Relaxed point defects in IrN2 (P21/c)

Each is one defect in a periodic cell, named by the atoms that it adds and removes. Nearby atoms may have rearranged, and its site needn't be the most stable one. Unless it was free, the lattice is the bulk crystal's, which may come from another functional.

One interstitial N atom (Ir24N49, net moment 1 μB), relaxed in r2SCAN with the lattice free:
73
Lattice="-6.4122 -4.8767 4.6618 -6.4374 4.9249 4.6781 11.0443 -0.059 -18.6903" pbc="T T T"
N 9.879 -0.516 -17.758
N 8.948 0.361 -17.103
Ir 8.726 -0.056 -15.077
N 5.991 -2.065 -13.236
N 3.444 -0.525 -13.104
Ir 5.446 -0.039 -12.989
Ir 3.08 -2.484 -12.728
Ir 3.212 2.394 -12.729
N 5.087 -2.969 -12.606
N 5.155 1.934 -12.599
N 2.563 0.384 -12.447
N 5.218 -0.465 -10.947
N 2.668 -2.002 -10.765
N 2.671 2.883 -10.785
Ir 2.308 -0.021 -10.407
N 4.326 0.444 -10.297
N 1.771 -2.898 -10.109
N 1.775 1.999 -10.13
N -0.407 -2.032 -8.631
N 1.888 -0.5 -8.442
Ir 3.884 -0.026 -8.354
Ir -0.979 -0.008 -8.321
Ir 1.543 -2.468 -8.059
Ir 1.528 2.428 -8.103
N 1.008 -4.504 -7.776
N 0.996 0.403 -7.783
N -1.192 -0.431 -6.274
N 1.138 -1.985 -6.098
N 1.124 2.895 -6.106
Ir -1.693 -2.462 -5.984
Ir -1.771 2.436 -5.994
Ir 0.773 -0.002 -5.724
N 2.78 0.445 -5.667
N -2.113 0.461 -5.63
N 0.253 -2.886 -5.434
N 0.223 2.012 -5.448
N -1.967 -2.019 -3.982
N -2.045 2.872 -3.97
N -4.54 -0.476 -3.776
N 0.339 -0.452 -3.761
Ir -2.542 0.003 -3.679
N -2.888 -2.931 -3.39
Ir 0.006 -2.427 -3.401
N -2.923 1.965 -3.295
Ir -0.166 2.451 -3.344
N -0.595 0.424 -3.088
N -2.753 -0.405 -1.638
N -2.764 4.463 -1.62
Ir -3.234 -2.469 -1.474
Ir -3.307 2.445 -1.324
Ir -5.658 0.003 -1.048
Ir -0.783 -0.002 -1.036
N -3.679 0.469 -0.963
N -1.365 2.019 -0.724
N -2.986 -2.19 0.349
N -3.518 2.926 0.721
N -6.153 -0.437 0.931
N -4.017 -1.906 1.021
Ir -4.168 0.062 1.08
N -4.414 2.042 1.384
N -4.637 -2.944 1.521
N -7.017 0.473 1.573
N -4.335 -0.38 3.112
N -6.806 2.966 3.229
N -6.88 -1.963 3.275
Ir -4.827 2.492 3.353
Ir -4.909 -2.426 3.462
Ir -7.196 0.023 3.622
N -5.204 0.53 3.75
N -7.653 2.038 3.854
Ir -10.499 0.069 5.692
N -10.718 -0.357 7.736
N -11.633 0.529 8.425
